Relaxed structures: Fm-3m SrF2(111) on Pnma SnSe(100)

4 cells of SrF2(111) on 3 of SnSe(100), with [10-1] along [010]; the film is strained by +0.7% and −2.2% in the plane and +0.8% along its normal. The learned potential PET-MAD placed the film on the substrate, for up to three pairs of terminations. DFT then relaxed up to 6 Å on each side of the interface, with the rest of the substrate held and the rest of the film rigid, and the same atoms of each slab alone.

The interface (48 F, 24 Se, 24 Sn and 24 Sr atoms), relaxed in r2SCAN+rVV10:
120
Lattice="4.1122 0 0 0 13.8242 0 0 0 56" pbc="T T F"
Sn 3.068 4.126 7.273
Sn 3.068 8.734 7.273
Sn 3.068 13.342 7.273
Se 1.012 2.27 7.578
Se 1.012 6.878 7.578
Se 1.012 11.486 7.578
Se 3.067 4.575 9.975
Se 3.067 9.184 9.975
Se 3.067 13.792 9.975
Sn 1.01 1.81 10.277
Sn 1.01 6.418 10.277
Sn 1.01 11.026 10.277
Sn 3.084 2.869 13.037
Sn 3.084 7.477 13.037
Sn 3.084 12.085 13.037
Se 1.028 0.089 13.372
Se 1.028 4.697 13.372
Se 1.028 9.305 13.372
Se 3.084 2.393 15.762
Se 3.084 7.001 15.762
Se 3.084 11.609 15.762
Sn 1.028 0.565 16.097
Sn 1.028 5.173 16.097
Sn 1.028 9.781 16.097
Sn 3.084 4.043 18.78
Sn 3.084 8.651 18.78
Sn 3.084 13.259 18.78
Se 1.028 2.216 19.115
Se 1.028 6.824 19.115
Se 1.028 11.432 19.115
Se 3.084 4.519 21.505
Se 3.084 9.128 21.505
Se 3.084 13.736 21.505
Sn 1.028 1.739 21.84
Sn 1.028 6.347 21.84
Sn 1.028 10.955 21.84
Sn 3.086 2.84 24.453
Sn 3.086 11.942 24.641
Se 1.03 4.684 24.715
Sn 3.087 7.382 24.678
Se 1.03 13.807 24.877
Se 1.03 9.243 24.98
Se 3.087 2.378 27.171
Se 3.087 6.872 27.371
Se 3.086 11.565 27.376
Sn 1.032 0.543 27.5
Sn 1.03 4.969 27.467
Sn 1.03 9.712 27.658
F 1.024 5.02 30.249
F 1.025 11.901 30.325
F 3.081 1.513 30.352
F 3.081 8.494 30.353
Sr 3.081 3.837 31.11
Sr 1.025 7.348 31.1
Sr 3.081 10.789 31.127
Sr 1.025 0.378 31.159
F 3.081 6.158 31.947
F 1.025 2.736 31.963
F 1.025 9.641 31.989
F 3.081 13.084 32.011
F 1.025 0.386 33.625
F 3.081 3.831 33.592
F 1.025 7.286 33.587
F 3.081 10.747 33.617
Sr 3.081 6.154 34.447
Sr 1.025 2.699 34.462
Sr 1.025 9.608 34.459
Sr 3.081 13.06 34.476
F 3.081 1.558 35.306
F 1.025 5.014 35.306
F 3.081 8.47 35.306
F 1.025 11.926 35.306
F 1.025 2.679 36.967
F 3.082 6.135 36.967
F 1.025 9.591 36.967
F 3.082 13.047 36.967
Sr 3.081 1.542 37.818
Sr 1.025 4.998 37.818
Sr 3.081 8.454 37.818
Sr 1.025 11.91 37.818
F 1.025 0.406 38.667
F 3.081 3.862 38.667
F 1.025 7.318 38.667
F 3.081 10.774 38.667
F 3.082 1.527 40.329
F 1.025 4.983 40.329
F 3.082 8.439 40.329
F 1.025 11.895 40.329
Sr 1.025 0.39 41.179
Sr 3.081 3.846 41.179
Sr 1.025 7.302 41.179
Sr 3.081 10.758 41.179
F 1.025 2.71 42.029
F 3.081 6.166 42.029
F 1.025 9.622 42.029
F 3.081 13.078 42.029
F 1.025 0.375 43.69
F 3.082 3.831 43.69
F 1.025 7.287 43.69
F 3.082 10.743 43.69
Sr 1.023 2.695 44.543
Sr 3.079 6.151 44.543
Sr 1.023 9.607 44.543
Sr 3.079 13.063 44.543
F 3.082 1.558 45.398
F 1.026 5.014 45.398
F 3.082 8.47 45.398
F 1.026 11.926 45.398
F 1.028 2.674 47.028
F 3.084 6.13 47.028
F 1.028 9.586 47.028
F 3.084 13.042 47.028
Sr 3.083 1.537 47.885
Sr 1.027 4.993 47.885
Sr 3.083 8.449 47.885
Sr 1.027 11.905 47.885
F 1.029 0.393 48.721
F 3.085 3.849 48.721
F 1.029 7.305 48.721
F 3.085 10.761 48.721

The strained slab of Fm-3m SrF2(111) alone (48 F and 24 Sr atoms), relaxed in r2SCAN+rVV10:
72
Lattice="4.1122 0 0 0 13.8242 0 0 0 32" pbc="T T F"
F 3.083 1.53 6.774
F 1.026 4.984 6.778
F 3.082 8.441 6.778
F 1.027 11.899 6.777
Sr 1.025 0.386 7.614
Sr 3.08 3.841 7.614
Sr 1.024 7.298 7.614
Sr 3.082 10.754 7.616
F 1.025 2.704 8.472
F 3.082 6.16 8.471
F 1.026 9.615 8.472
F 3.083 13.074 8.473
F 1.025 0.366 10.102
F 3.081 3.821 10.101
F 1.025 7.277 10.1
F 3.082 10.734 10.102
Sr 1.024 2.685 10.958
Sr 3.078 6.14 10.957
Sr 1.023 9.597 10.96
Sr 3.08 13.053 10.958
F 3.081 1.549 11.81
F 1.025 5.005 11.81
F 3.081 8.461 11.81
F 1.025 11.917 11.81
F 1.025 2.67 13.471
F 3.081 6.126 13.471
F 1.025 9.582 13.471
F 3.081 13.038 13.471
Sr 3.081 1.533 14.322
Sr 1.025 4.989 14.322
Sr 3.081 8.445 14.322
Sr 1.025 11.901 14.322
F 1.025 0.397 15.172
F 3.081 3.853 15.172
F 1.025 7.309 15.172
F 3.081 10.765 15.172
F 3.081 1.518 16.833
F 1.025 4.974 16.833
F 3.081 8.43 16.833
F 1.025 11.886 16.833
Sr 1.025 0.381 17.684
Sr 3.081 3.837 17.684
Sr 1.025 7.293 17.684
Sr 3.081 10.749 17.684
F 1.025 2.701 18.533
F 3.081 6.157 18.533
F 1.025 9.613 18.533
F 3.081 13.069 18.533
F 1.025 0.366 20.195
F 3.081 3.822 20.195
F 1.025 7.278 20.195
F 3.081 10.734 20.195
Sr 1.023 2.686 21.047
Sr 3.079 6.142 21.047
Sr 1.023 9.598 21.047
Sr 3.079 13.054 21.047
F 3.082 1.549 21.902
F 1.026 5.005 21.902
F 3.082 8.461 21.902
F 1.026 11.917 21.902
F 1.028 2.665 23.532
F 3.084 6.121 23.532
F 1.028 9.577 23.532
F 3.084 13.033 23.532
Sr 3.083 1.528 24.39
Sr 1.027 4.984 24.39
Sr 3.083 8.44 24.39
Sr 1.027 11.896 24.39
F 1.029 0.384 25.226
F 3.085 3.84 25.226
F 1.029 7.296 25.226
F 3.085 10.752 25.226
